Relaxed structures: Ni3Sn2Sb

In Ni3Sn2Sb, every Sb atom was replaced by In or Bi. Each began in the structure of Ni3Sn2Sb, and the atoms and the lattice relaxed within its symmetry.

Ni3Sn2Sb (Cmcm), relaxed in PBEsol (VASP):
{"group": "Cmcm", "cell": {"a": 11.811, "b": 6.785, "c": 5.008}, "sites": [["Ni", "4a", 0, 0, 0], ["Ni", "8e", 0.1618, 0.5, 0], ["Sb", "4c", 0, 0.3279, 0.25], ["Sn", "8g", 0.1696, 0.1632, 0.75]]}

Ni3Sn2Sb (Cmcm), relaxed in BEEF-vdW (VASP):
{"group": "Cmcm", "cell": {"a": 12.052, "b": 6.917, "c": 5.13}, "sites": [["Ni", "4a", 0, 0, 0], ["Ni", "8e", 0.1613, 0.5, 0], ["Sb", "4c", 0, 0.3273, 0.25], ["Sn", "8g", 0.17, 0.1628, 0.75]]}

Ni3Sn2In (Cmcm), relaxed in PBEsol (VASP):
{"group": "Cmcm", "cell": {"a": 11.836, "b": 6.809, "c": 5.013}, "sites": [["In", "4c", 0, 0.3402, 0.25], ["Ni", "4a", 0, 0, 0], ["Ni", "8e", 0.1723, 0.5, 0], ["Sn", "8g", 0.1637, 0.1697, 0.75]]}

Ni3Sn2In (Cmcm), relaxed in BEEF-vdW (VASP):
{"group": "Cmcm", "cell": {"a": 12.111, "b": 6.962, "c": 5.138}, "sites": [["In", "4c", 0, 0.3407, 0.25], ["Ni", "4a", 0, 0, 0], ["Ni", "8e", 0.1729, 0.5, 0], ["Sn", "8g", 0.1636, 0.1699, 0.75]]}

Ni3Sn2Bi (Cmcm), relaxed in PBEsol (VASP):
{"group": "Cmcm", "cell": {"a": 11.98, "b": 6.898, "c": 5.047}, "sites": [["Bi", "4c", 0, 0.3317, 0.25], ["Ni", "4a", 0, 0, 0], ["Ni", "8e", 0.1707, 0.5, 0], ["Sn", "8g", 0.1674, 0.1654, 0.75]]}

Ni3Sn2Bi (Cmcm), relaxed in BEEF-vdW (VASP):
{"group": "Cmcm", "cell": {"a": 12.251, "b": 7.055, "c": 5.177}, "sites": [["Bi", "4c", 0, 0.3323, 0.25], ["Ni", "4a", 0, 0, 0], ["Ni", "8e", 0.172, 0.5, 0], ["Sn", "8g", 0.1669, 0.166, 0.75]]}
